Relaxed structures from a DFT study of Fe on Sc's site in Al3Sc (Pm-3m)

They can include metastable forms and reference structures, such as a clean host or a free molecule. Learned potentials proposed many of the starting structures, and made any amorphous part.

A periodic cell (Al81FeSc26, net moment 2.4 μB), relaxed in PBEsol:
108
Lattice="12.2129 0 0 0 12.2129 0 0 0 12.2129" pbc="T T T"
Fe 0.014 0 0
Sc 4.099 0 0
Sc 8.131 0 0
Al 1.989 1.981 0
Al 6.115 2.037 0
Al 10.241 1.98 0
Sc 0.009 4.09 0
Sc 4.076 4.067 0
Sc 8.154 4.067 0
Al 2.045 6.106 0
Al 6.115 6.106 0
Al 10.185 6.106 0
Sc 0.009 8.123 0
Sc 4.076 8.146 0
Sc 8.154 8.146 0
Al 1.989 10.232 0
Al 6.115 10.176 0
Al 10.241 10.233 0
Al 1.989 0 1.981
Al 6.115 0 2.037
Al 10.241 0 1.98
Al 0.009 1.98 1.98
Al 4.063 2.026 2.026
Al 8.167 2.026 2.026
Al 2.035 4.055 2.026
Al 6.115 4.072 2.033
Al 10.196 4.055 2.026
Al 0.009 6.106 2.037
Al 4.081 6.106 2.033
Al 8.149 6.106 2.033
Al 6.115 8.141 2.033
Al 2.035 8.158 2.026
Al 10.196 8.158 2.026
Al 0.009 10.232 1.98
Al 4.063 10.187 2.026
Al 8.167 10.187 2.026
Sc 0.009 0 4.09
Sc 4.076 0 4.067
Sc 8.154 0 4.067
Al 2.035 2.026 4.055
Al 6.115 2.033 4.072
Al 10.196 2.026 4.055
Sc 0.009 4.067 4.067
Sc 4.069 4.061 4.061
Sc 8.161 4.06 4.06
Al 2.042 6.106 4.072
Al 6.115 6.106 4.062
Al 10.188 6.106 4.072
Sc 0.009 8.146 4.067
Sc 4.069 8.152 4.061
Sc 8.161 8.152 4.06
Al 2.035 10.187 4.055
Al 6.115 10.18 4.072
Al 10.196 10.187 4.055
Al 2.045 0 6.106
Al 6.115 0 6.106
Al 10.185 0 6.106
Al 0.009 2.037 6.106
Al 4.081 2.033 6.106
Al 8.149 2.033 6.106
Al 2.042 4.072 6.106
Al 6.115 4.062 6.106
Al 10.188 4.072 6.106
Al 0.009 6.106 6.106
Al 4.071 6.106 6.106
Al 8.16 6.106 6.106
Al 2.042 8.141 6.106
Al 10.188 8.141 6.106
Al 6.115 8.151 6.106
Al 0.009 10.176 6.106
Al 4.081 10.18 6.106
Al 8.149 10.18 6.106
Sc 0.009 0 8.123
Sc 4.076 0 8.146
Sc 8.154 0 8.146
Al 6.115 2.033 8.141
Sc 0.009 4.067 8.146
Al 2.042 6.106 8.141
Al 10.188 6.106 8.141
Sc 0.009 8.146 8.146
Al 6.115 10.18 8.141
Al 2.035 2.026 8.158
Al 10.196 2.026 8.158
Sc 4.069 4.061 8.152
Sc 8.161 4.06 8.152
Al 6.115 6.106 8.151
Sc 4.069 8.152 8.152
Sc 8.161 8.152 8.152
Al 2.035 10.187 8.158
Al 10.196 10.187 8.158
Al 1.989 0 10.232
Al 6.115 0 10.176
Al 10.241 0 10.233
Al 0.009 1.98 10.232
Al 4.063 2.026 10.187
Al 8.167 2.026 10.187
Al 2.035 4.055 10.187
Al 6.115 4.072 10.18
Al 10.196 4.055 10.187
Al 0.009 6.106 10.176
Al 4.081 6.106 10.18
Al 8.149 6.106 10.18
Al 6.115 8.141 10.18
Al 2.035 8.158 10.187
Al 10.196 8.158 10.187
Al 0.009 10.232 10.232
Al 4.063 10.187 10.187
Al 8.167 10.187 10.187

A periodic cell (Al81FeSc26, net moment 3.1 μB), relaxed in r2SCAN:
108
Lattice="12.2589 0 0 0 12.2589 0 0 0 12.2589" pbc="T T T"
Fe 0 0 0
Sc 4.104 0 0
Sc 8.154 0 0
Al 1.994 1.994 0
Al 6.129 2.045 0
Al 10.265 1.994 0
Sc 0 4.104 0
Sc 4.082 4.082 0
Sc 8.176 4.082 0
Al 2.044 6.129 0
Al 6.129 6.129 0
Al 10.214 6.129 0
Sc 0 8.155 0
Sc 4.082 8.177 0
Sc 8.176 8.177 0
Al 6.129 10.214 0
Al 1.994 10.265 0
Al 10.265 10.265 0
Al 1.994 0 1.994
Al 6.129 0 2.045
Al 10.265 0 1.994
Al 0 1.994 1.994
Al 4.071 2.035 2.035
Al 8.187 2.035 2.035
Al 2.035 4.071 2.035
Al 6.129 4.088 2.042
Al 10.224 4.071 2.035
Al 0 6.129 2.045
Al 4.088 6.129 2.042
Al 8.171 6.129 2.042
Al 2.035 8.188 2.035
Al 6.129 8.171 2.042
Al 10.224 8.188 2.035
Al 4.071 10.224 2.035
Al 8.187 10.224 2.035
Al 0 10.265 1.994
Sc 0 0 4.104
Sc 4.082 0 4.082
Sc 8.176 0 4.082
Al 2.035 2.035 4.071
Al 6.129 2.042 4.088
Al 10.224 2.035 4.071
Sc 0 4.082 4.082
Sc 4.076 4.077 4.077
Sc 8.182 4.077 4.077
Al 2.041 6.129 4.088
Al 6.129 6.129 4.078
Al 10.217 6.129 4.088
Sc 0 8.177 4.082
Sc 4.076 8.182 4.077
Sc 8.182 8.182 4.077
Al 2.035 10.224 4.071
Al 6.129 10.217 4.088
Al 10.224 10.224 4.071
Al 2.044 0 6.129
Al 6.129 0 6.129
Al 10.214 0 6.129
Al 0 2.045 6.129
Al 4.088 2.042 6.129
Al 8.171 2.042 6.129
Al 2.041 4.088 6.129
Al 6.129 4.078 6.129
Al 10.217 4.088 6.129
Al 0 6.129 6.129
Al 4.078 6.129 6.129
Al 8.181 6.129 6.129
Al 2.041 8.171 6.129
Al 6.129 8.181 6.129
Al 10.217 8.171 6.129
Al 0 10.214 6.129
Al 4.088 10.217 6.129
Al 8.171 10.217 6.129
Sc 0 0 8.155
Sc 4.082 0 8.177
Sc 8.176 0 8.177
Al 2.035 2.035 8.188
Al 6.129 2.042 8.171
Al 10.224 2.035 8.188
Sc 0 4.082 8.177
Sc 4.076 4.077 8.182
Sc 8.182 4.077 8.182
Al 2.041 6.129 8.171
Al 6.129 6.129 8.181
Al 10.217 6.129 8.171
Sc 0 8.177 8.177
Sc 4.076 8.182 8.182
Sc 8.182 8.182 8.182
Al 2.035 10.224 8.188
Al 6.129 10.217 8.171
Al 10.224 10.224 8.188
Al 6.129 0 10.214
Al 4.071 2.035 10.224
Al 8.187 2.035 10.224
Al 2.035 4.071 10.224
Al 6.129 4.088 10.217
Al 10.224 4.071 10.224
Al 0 6.129 10.214
Al 4.088 6.129 10.217
Al 8.171 6.129 10.217
Al 2.035 8.188 10.224
Al 6.129 8.171 10.217
Al 10.224 8.188 10.224
Al 4.071 10.224 10.224
Al 8.187 10.224 10.224
Al 1.994 0 10.265
Al 10.265 0 10.265
Al 0 1.994 10.265
Al 0 10.265 10.265

A periodic cell (Al81FeSc26, net moment 2.7 μB), relaxed in RPBE:
108
Lattice="12.4127 0 0 0 12.4127 0 0 0 12.4127" pbc="T T T"
Fe 0.002 0 0
Sc 4.156 0 0
Sc 8.257 0 0
Al 2.015 2.015 0
Al 10.398 2.015 0
Al 6.206 2.07 0
Sc 4.134 4.134 0
Sc 8.278 4.134 0
Sc 0 4.156 0
Al 2.07 6.206 0
Al 6.206 6.206 0
Al 10.342 6.206 0
Sc 0 8.257 0
Sc 4.134 8.279 0
Sc 8.278 8.278 0
Al 6.206 10.342 0
Al 2.015 10.397 0
Al 10.398 10.398 0
Al 2.015 0 2.015
Al 10.398 0 2.015
Al 0 2.015 2.015
Al 0 10.398 2.015
Al 6.206 0 2.07
Al 4.122 2.06 2.06
Al 8.29 2.06 2.06
Al 2.059 4.122 2.06
Al 6.206 4.139 2.067
Al 10.353 4.122 2.06
Al 0 6.206 2.07
Al 4.139 6.206 2.067
Al 8.273 6.206 2.067
Al 2.059 8.29 2.06
Al 6.206 8.274 2.067
Al 10.353 8.29 2.06
Al 4.122 10.353 2.06
Al 8.29 10.353 2.06
Sc 4.134 0 4.134
Sc 8.278 0 4.134
Al 2.059 2.06 4.122
Al 6.206 2.067 4.139
Al 10.353 2.06 4.122
Sc 0 4.134 4.134
Sc 4.127 4.127 4.127
Sc 8.285 4.127 4.127
Al 2.067 6.206 4.139
Al 6.206 6.206 4.128
Al 10.345 6.206 4.139
Sc 0 8.278 4.134
Sc 4.127 8.286 4.127
Sc 8.285 8.286 4.127
Al 6.206 10.346 4.139
Al 2.059 10.353 4.122
Al 10.353 10.353 4.122
Sc 0 0 4.156
Al 2.07 0 6.206
Al 6.206 0 6.206
Al 10.342 0 6.206
Al 0 2.07 6.206
Al 4.139 2.067 6.206
Al 8.273 2.067 6.206
Al 2.067 4.139 6.206
Al 6.206 4.128 6.206
Al 10.345 4.139 6.206
Al 0 6.206 6.206
Al 4.128 6.206 6.206
Al 8.284 6.206 6.206
Al 2.067 8.274 6.206
Al 6.206 8.285 6.206
Al 10.345 8.274 6.206
Al 0 10.342 6.206
Al 4.139 10.346 6.206
Al 8.273 10.346 6.206
Sc 0 0 8.257
Sc 4.134 0 8.279
Sc 8.278 0 8.278
Al 2.059 2.06 8.29
Al 6.206 2.067 8.274
Al 10.353 2.06 8.29
Sc 0 4.134 8.278
Sc 4.127 4.127 8.286
Sc 8.285 4.127 8.286
Al 2.067 6.206 8.274
Al 6.206 6.206 8.285
Al 10.345 6.206 8.274
Sc 0 8.278 8.278
Sc 4.127 8.286 8.286
Sc 8.285 8.286 8.286
Al 6.206 10.346 8.274
Al 2.059 10.353 8.29
Al 10.353 10.353 8.29
Al 6.206 0 10.342
Al 6.206 4.139 10.346
Al 0 6.206 10.342
Al 4.139 6.206 10.346
Al 8.273 6.206 10.346
Al 6.206 8.274 10.346
Al 2.015 0 10.397
Al 10.398 0 10.398
Al 0 2.015 10.398
Al 4.122 2.06 10.353
Al 8.29 2.06 10.353
Al 2.059 4.122 10.353
Al 10.353 4.122 10.353
Al 2.059 8.29 10.353
Al 10.353 8.29 10.353
Al 0 10.398 10.398
Al 4.122 10.353 10.353
Al 8.29 10.353 10.353
